Relaxed crystal structures

Sn3S4 (C2/m), relaxed in r2SCAN+rVV10:
{"group": "C2/m", "cell": {"a": 15.052, "b": 3.766, "c": 6.293, "beta": 108.37}, "sites": [["Sn", "2a", 0, 0, 0], ["Sn", "4i", 0.2588, 0, 0.2745], ["S", "4i", 0.1462, 0, 0.8425], ["S", "4i", 0.4189, 0, 0.7339]]}

Cd2Sn2Sb3P (C2), relaxed in r2SCAN+rVV10:
{"group": "C2", "cell": {"a": 13.976, "b": 6.402, "c": 6.34, "beta": 116.14}, "sites": [["Cd", "4c", 0.1145, 0, 0.841], ["Sn", "4c", 0.121, 0.4638, 0.3845], ["Sb", "2a", 0, 0.7268, 0], ["Sb", "4c", 0.2497, 0.7253, 0.758], ["P", "2b", 0, 0.2407, 0.5]]}

Na2Sn2Se3 (P21/c), relaxed in r2SCAN+rVV10:
{"group": "P2_1/n", "cell": {"a": 13.411, "b": 12.048, "c": 4.671, "beta": 90.2}, "sites": [["Na", "4e", 0.6054, 0.0456, 0.2687], ["Na", "4e", 0.1648, 0.0443, 0.1774], ["Sn", "4e", 0.257, 0.2054, 0.6886], ["Sn", "4e", 0.4838, 0.316, 0.1815], ["Se", "4e", 0.3898, 0.1234, 0.2791], ["Se", "4e", 0.3396, 0.3998, -0.1963], ["Se", "4e", 0.1139, 0.2817, 0.3095]]}

K2Sn2Se3 (I213), relaxed in r2SCAN+rVV10:
{"group": "I2_13", "cell": {"a": 9.864}, "sites": [["K", "8a", 0.046, 0.046, 0.046], ["Sn", "8a", 0.2667, 0.2667, 0.2667], ["Se", "12b", 0.3285, 0, 0.25]]}

Na2Sn2Se3 (C2/c), relaxed in r2SCAN+rVV10:
{"group": "C2/c", "cell": {"a": 11.533, "b": 9.821, "c": 7.469, "beta": 114.28}, "sites": [["Na", "8f", 0.0798, 0.1799, 0.0215], ["Sn", "8f", 0.1649, 0.4001, 0.441], ["Se", "4e", 0, 0.5968, 0.25], ["Se", "8f", 0.1867, 0.0568, 0.7637]]}
